Relaxed structures: Y3Ag2Al

In Y3Ag2Al, a fraction x of the Al atoms was replaced by Ga. Every composition used one cell of 12 atoms with 2 of these sites, and the atoms and the lattice relaxed.

Y3Ag2Al (C2/m), relaxed in r2SCAN:
{"group": "C2/m", "cell": {"a": 8.853, "b": 5.122, "c": 6.316, "beta": 90.04}, "sites": [["Ag", "4i", 0.167, 0.5, 0.1958], ["Al", "2c", 0, 0, 0.5], ["Y", "2a", 0, 0, 0], ["Y", "4i", 0.1666, 0.5, 0.6783]]}

Y3Ag2Al (C2/m), relaxed in PBEsol:
{"group": "C2/m", "cell": {"a": 8.744, "b": 5.056, "c": 6.258, "beta": 90.03}, "sites": [["Ag", "4i", 0.1669, 0.5, 0.202], ["Al", "2c", 0, 0, 0.5], ["Y", "2a", 0, 0, 0], ["Y", "4i", 0.1666, 0.5, 0.6816]]}

Y3Ag2Al (C2/m), relaxed in HSE06:
{"group": "C2/m", "cell": {"a": 8.899, "b": 5.146, "c": 6.324, "beta": 90.03}, "sites": [["Ag", "4i", 0.167, 0.5, 0.189], ["Al", "2c", 0, 0, 0.5], ["Y", "2a", 0, 0, 0], ["Y", "4i", 0.1666, 0.5, 0.6736]]}

Y3Ag2Al (C2/m), relaxed in HISS:
{"group": "C2/m", "cell": {"a": 8.916, "b": 5.148, "c": 6.328, "beta": 90.01}, "sites": [["Ag", "4i", 0.1669, 0.5, 0.8144], ["Al", "2c", 0, 0, 0.5], ["Y", "2a", 0, 0, 0], ["Y", "4i", 0.1666, 0.5, 0.3277]]}

Y6Ag4AlGa (C2/m), relaxed in PBEsol:
{"group": "C2/m", "cell": {"a": 15.2, "b": 5.053, "c": 8.74, "beta": 125.04}, "sites": [["Ag", "4i", 0.1534, 0, 0.8149], ["Ag", "4i", 0.1593, 0.5, 0.3318], ["Al", "2d", 0, 0.5, 0.5], ["Ga", "2a", 0, 0, 0], ["Y", "4i", 0.0859, 0.5, 0.922], ["Y", "4i", 0.0873, 0, 0.4176], ["Y", "4i", 0.2483, 0, 0.244]]}

Y6Ag4AlGa (C2/m), relaxed in HSE06:
{"group": "C2/m", "cell": {"a": 15.411, "b": 5.14, "c": 8.891, "beta": 125.16}, "sites": [["Ag", "4i", 0.1595, 0, 0.8214], ["Ag", "4i", 0.1639, 0.5, 0.336], ["Al", "2d", 0, 0.5, 0.5], ["Ga", "2a", 0, 0, 0], ["Y", "4i", 0.0836, 0.5, 0.9189], ["Y", "4i", 0.0843, 0, 0.4154], ["Y", "4i", 0.2484, 0, 0.2454]]}

Y6Ag4AlGa (C2/m), relaxed in HISS:
{"group": "C2/m", "cell": {"a": 15.435, "b": 5.14, "c": 8.902, "beta": 125.18}, "sites": [["Ag", "4i", 0.1611, 0, 0.8224], ["Ag", "4i", 0.1658, 0.5, 0.338], ["Al", "2d", 0, 0.5, 0.5], ["Ga", "2a", 0, 0, 0], ["Y", "4i", 0.083, 0.5, 0.9185], ["Y", "4i", 0.0836, 0, 0.4145], ["Y", "4i", 0.2482, 0, 0.2451]]}

Y3Ag2Ga (C2/m), relaxed in r2SCAN:
{"group": "C2/m", "cell": {"a": 8.838, "b": 5.111, "c": 6.257, "beta": 90.07}, "sites": [["Ag", "4i", 0.1669, 0.5, 0.1637], ["Ga", "2c", 0, 0, 0.5], ["Y", "2a", 0, 0, 0], ["Y", "4i", 0.1667, 0.5, 0.6629]]}

Y3Ag2Ga (C2/m), relaxed in PBEsol:
{"group": "C2/m", "cell": {"a": 8.729, "b": 5.05, "c": 6.193, "beta": 90.07}, "sites": [["Ag", "4i", 0.1669, 0.5, 0.1729], ["Ga", "2c", 0, 0, 0.5], ["Y", "2a", 0, 0, 0], ["Y", "4i", 0.1667, 0.5, 0.6659]]}

Y3Ag2Ga (C2/m), relaxed in HSE06:
{"group": "C2/m", "cell": {"a": 8.879, "b": 5.131, "c": 6.281, "beta": 90.05}, "sites": [["Ag", "4i", 0.1669, 0.5, 0.1649], ["Ga", "2c", 0, 0, 0.5], ["Y", "2a", 0, 0, 0], ["Y", "4i", 0.1667, 0.5, 0.6632]]}

Y3Ag2Ga (C2/m), relaxed in HISS:
{"group": "C2/m", "cell": {"a": 8.885, "b": 5.129, "c": 6.292, "beta": 90.01}, "sites": [["Ag", "4i", 0.1668, 0.5, 0.1608], ["Ga", "2c", 0, 0, 0.5], ["Y", "2a", 0, 0, 0], ["Y", "4i", 0.1667, 0.5, 0.6619]]}
